Relaxed structures: Si0.40625Ge0.53125Sn0.0625/Si0.8125Ge0.1875 on Si0.75Ge0.25(001)

Each layer is strained to the substrate's lattice, and an alloy is one quasirandom cell.

Bulk Si0.40625Ge0.53125Sn0.0625, strained in its (001) plane (17 Ge, 13 Si and 2 Sn atoms), relaxed in r2SCAN+rVV10:
32
Lattice="7.7584 0 0 0 7.7584 0 0 0 11.412" pbc="T T T"
Ge 0.064 0.001 0.568
Ge 3.817 7.742 0.601
Ge 0.017 3.877 0.68
Ge 3.858 3.902 0.712
Si 1.94 3.899 2.11
Ge 1.941 7.732 2.094
Sn 5.821 7.757 2.148
Ge 5.813 3.884 2.152
Ge 2.019 1.965 3.474
Si 5.725 2.03 3.592
Ge 1.909 5.786 3.589
Ge 5.854 5.739 3.705
Ge 3.875 1.959 5.047
Sn 7.756 1.954 5.044
Si 0.021 5.798 5.083
Ge 3.862 5.804 5.073
Si 3.862 0.003 6.454
Si 3.896 3.879 6.477
Si 7.741 3.983 6.529
Si 0.023 7.65 6.502
Ge 1.948 3.893 7.828
Si 1.946 7.742 7.832
Si 5.815 3.896 7.873
Ge 5.816 7.741 7.876
Ge 1.908 1.93 9.224
Si 5.847 1.969 9.25
Ge 1.93 5.827 9.251
Si 5.831 5.788 9.271
Ge 3.887 1.965 10.638
Si 7.749 1.961 10.638
Ge 3.895 5.796 10.637
Si 7.748 5.797 10.64

A superlattice of the two layers (37 Ge, 55 Si and 4 Sn atoms), relaxed in r2SCAN:
96
Lattice="7.7584 0 0 0 7.7584 0 0 0 33.4794" pbc="T T T"
Ge 3.794 7.722 0.584
Ge 0.088 7.756 0.634
Ge 3.84 3.918 0.71
Ge 0.036 3.881 0.757
Ge 1.964 7.719 2.139
Sn 5.798 7.755 2.147
Si 1.96 3.909 2.16
Ge 5.795 3.89 2.164
Ge 2.037 1.962 3.497
Si 5.707 2.028 3.591
Ge 1.922 5.785 3.633
Ge 5.847 5.744 3.714
Sn 7.749 1.951 5.031
Ge 3.882 1.958 5.069
Si 0.015 5.798 5.09
Ge 3.871 5.804 5.1
Si 3.865 0.004 6.467
Si 3.901 3.877 6.489
Si 7.736 3.977 6.522
Si 0.019 7.653 6.499
Ge 1.943 3.891 7.822
Si 1.943 7.743 7.827
Si 5.818 3.894 7.872
Ge 5.82 7.743 7.875
Ge 1.907 1.929 9.217
Si 5.848 1.969 9.24
Ge 1.926 5.828 9.241
Si 5.834 5.788 9.259
Ge 3.891 1.963 10.624
Si 7.746 1.961 10.621
Ge 3.897 5.796 10.619
Si 7.744 5.798 10.625
Ge 0.056 0.003 11.958
Ge 3.825 7.741 11.997
Ge 0.011 3.876 12.065
Ge 3.863 3.901 12.101
Si 1.936 3.896 13.479
Ge 5.816 3.884 13.543
Ge 1.937 7.734 13.467
Sn 5.825 0.001 13.553
Ge 2.009 1.967 14.84
Ge 1.901 5.783 14.941
Si 5.728 2.038 14.989
Ge 5.858 5.733 15.101
Sn 0.008 1.962 16.435
Ge 3.858 1.967 16.41
Ge 3.837 5.798 16.425
Si 0.042 5.79 16.457
Si 3.84 0 17.785
Si 3.867 3.885 17.835
Si 0.01 3.992 17.921
Si 0.042 7.642 17.867
Si 5.797 3.926 19.184
Si 1.961 7.74 19.213
Ge 5.799 7.71 19.164
Ge 1.963 3.896 19.266
Si 1.942 1.904 20.583
Ge 5.819 1.96 20.551
Si 5.788 5.799 20.588
Si 1.971 5.854 20.618
Si 0.019 1.934 21.927
Si 3.862 1.934 21.939
Si 7.75 5.824 21.901
Si 3.889 5.824 21.965
Si 0.002 3.886 23.25
Si 3.888 0.004 23.292
Si 3.879 3.875 23.285
Si 7.751 7.751 23.256
Si 5.832 0.004 24.617
Si 1.929 3.904 24.599
Si 5.832 3.876 24.617
Si 1.928 7.735 24.6
Ge 1.91 1.942 25.962
Si 5.848 1.933 25.957
Si 1.914 5.817 25.955
Si 5.845 5.826 25.951
Si 7.729 1.935 27.347
Ge 3.88 5.825 27.32
Si 7.756 5.824 27.319
Ge 3.911 1.935 27.35
Si 3.912 3.889 28.705
Si 7.723 3.885 28.656
Si 0.018 7.755 28.681
Si 3.859 7.751 28.729
Ge 1.926 3.877 30.015
Si 1.926 0.002 30.068
Si 5.831 3.905 30.051
Ge 5.83 7.732 30.072
Si 1.934 1.946 31.411
Si 1.92 5.813 31.397
Si 5.837 5.784 31.448
Ge 5.824 1.977 31.465
Si 3.857 5.789 32.714
Si 0.051 1.967 32.8
Si 3.828 1.967 32.792
Si 0.021 5.791 32.783
